Relaxed surfaces of Pd3Ag4 (R-3m)

Miller indices refer to the conventional cell with roughly a = 2.8 Å, c = 48.7 Å. A slab's termination, or an adsorbate's site, needn't be the most stable one. Unless it was free, the lattice is the bulk crystal's, which may come from another functional.

A (0001) slab (4 Ag and 3 Pd atoms), relaxed in r2SCAN:
7
Lattice="2.8375 0 0 -1.4188 2.4574 0 0 0 28.1888" pbc="T T F"
Ag 0 0 7.201
Pd 0 1.638 9.489
Ag 1.419 0.819 11.794
Pd 0 0 14.094
Ag 0 1.638 16.395
Pd 1.419 0.819 18.7
Ag 0 0 20.988

A (10-17) slab (20 Ag and 15 Pd atoms), relaxed in r2SCAN:
35
Lattice="2.8375 0 0 -1.4188 17.1753 0 0 0 23.695" pbc="T T F"
Ag 1.419 2.411 7.104
Ag 0 4.973 7.118
Ag 0 9.845 7.181
Ag 0 14.721 7.152
Pd 0 0.011 7.31
Pd 1.419 7.418 7.348
Pd 1.419 12.304 7.347
Pd 1.419 0.808 9.545
Ag 0 3.223 9.45
Ag 1.419 5.746 9.525
Ag 1.419 10.623 9.547
Ag 1.419 15.51 9.51
Pd 0 8.203 9.598
Pd 0 13.091 9.583
Pd 0 1.61 11.813
Ag 1.419 4.039 11.812
Pd 1.419 13.894 11.848
Ag 0 16.337 11.83
Ag 0 6.574 11.883
Pd 1.419 9.002 11.882
Ag 0 11.45 11.865
Pd 1.419 2.409 14.097
Pd 0 14.697 14.112
Ag 1.419 17.164 14.148
Ag 0 4.866 14.17
Ag 1.419 7.389 14.245
Pd 0 9.804 14.15
Ag 1.419 12.278 14.185
Pd 0 3.194 16.347
Pd 1.419 15.483 16.348
Pd 1.419 10.602 16.385
Ag 1.419 0.767 16.514
Ag 0 13.066 16.543
Ag 1.419 5.64 16.577
Ag 0 8.201 16.591

A (10-14) slab (20 Ag and 15 Pd atoms), relaxed in r2SCAN:
35
Lattice="2.8375 0 0 0 16.5182 0 0 0 26.1161" pbc="T T F"
Ag 0 8.031 7.211
Pd 1.419 10.367 7.747
Ag 0 12.756 7.888
Pd 1.419 15.127 8.394
Ag 0 1.005 8.5
Pd 1.419 3.395 8.986
Ag 0 5.791 9.046
Ag 1.419 8.291 9.622
Pd 0 10.733 10.078
Ag 1.419 13.129 10.343
Pd 0 15.557 10.715
Ag 1.419 1.441 10.95
Pd 0 3.886 11.303
Ag 1.419 6.271 11.578
Ag 0 8.776 12.068
Pd 1.419 11.184 12.445
Ag 0 13.606 12.758
Pd 1.419 16.031 13.058
Ag 0 1.937 13.358
Pd 1.419 4.359 13.671
Ag 0 6.767 14.048
Ag 1.419 9.272 14.539
Pd 0 11.657 14.813
Ag 1.419 14.103 15.167
Pd 0 16.505 15.401
Ag 1.419 2.414 15.774
Pd 0 4.81 16.038
Ag 1.419 7.252 16.494
Ag 0 9.753 17.07
Pd 1.419 12.148 17.131
Ag 0 14.538 17.616
Pd 1.419 0.417 17.722
Ag 0 2.787 18.228
Pd 1.419 5.176 18.369
Ag 0 7.513 18.905

A (1 0 -1 10) slab (20 Ag and 15 Pd atoms), relaxed in r2SCAN:
35
Lattice="2.8375 0 0 0 18.1442 0 0 0 25.0104" pbc="T T F"
Ag 0 6.015 7.147
Pd 1.419 3.694 7.598
Ag 0 1.27 7.756
Pd 1.419 17.068 8.255
Ag 0 14.632 8.403
Ag 0 9.842 8.944
Pd 1.419 12.271 8.888
Ag 1.419 7.33 9.215
Pd 0 4.893 9.698
Ag 1.419 2.4 9.996
Pd 0 0.002 10.373
Ag 1.419 15.696 10.656
Pd 0 13.314 11.037
Ag 1.419 10.88 11.267
Ag 0 8.378 11.478
Pd 1.419 5.98 11.82
Ag 0 3.547 12.165
Pd 1.419 1.109 12.505
Ag 0 16.816 12.846
Pd 1.419 14.383 13.191
Ag 0 11.985 13.533
Ag 1.419 9.483 13.743
Pd 0 7.049 13.974
Ag 1.419 4.667 14.355
Pd 0 2.216 14.637
Ag 1.419 17.963 15.014
Pd 0 15.47 15.312
Ag 1.419 13.033 15.796
Pd 1.419 8.092 16.122
Ag 0 10.521 16.067
Ag 0 5.731 16.608
Pd 1.419 3.295 16.755
Ag 0 0.948 17.255
Pd 1.419 16.669 17.413
Ag 0 14.348 17.864
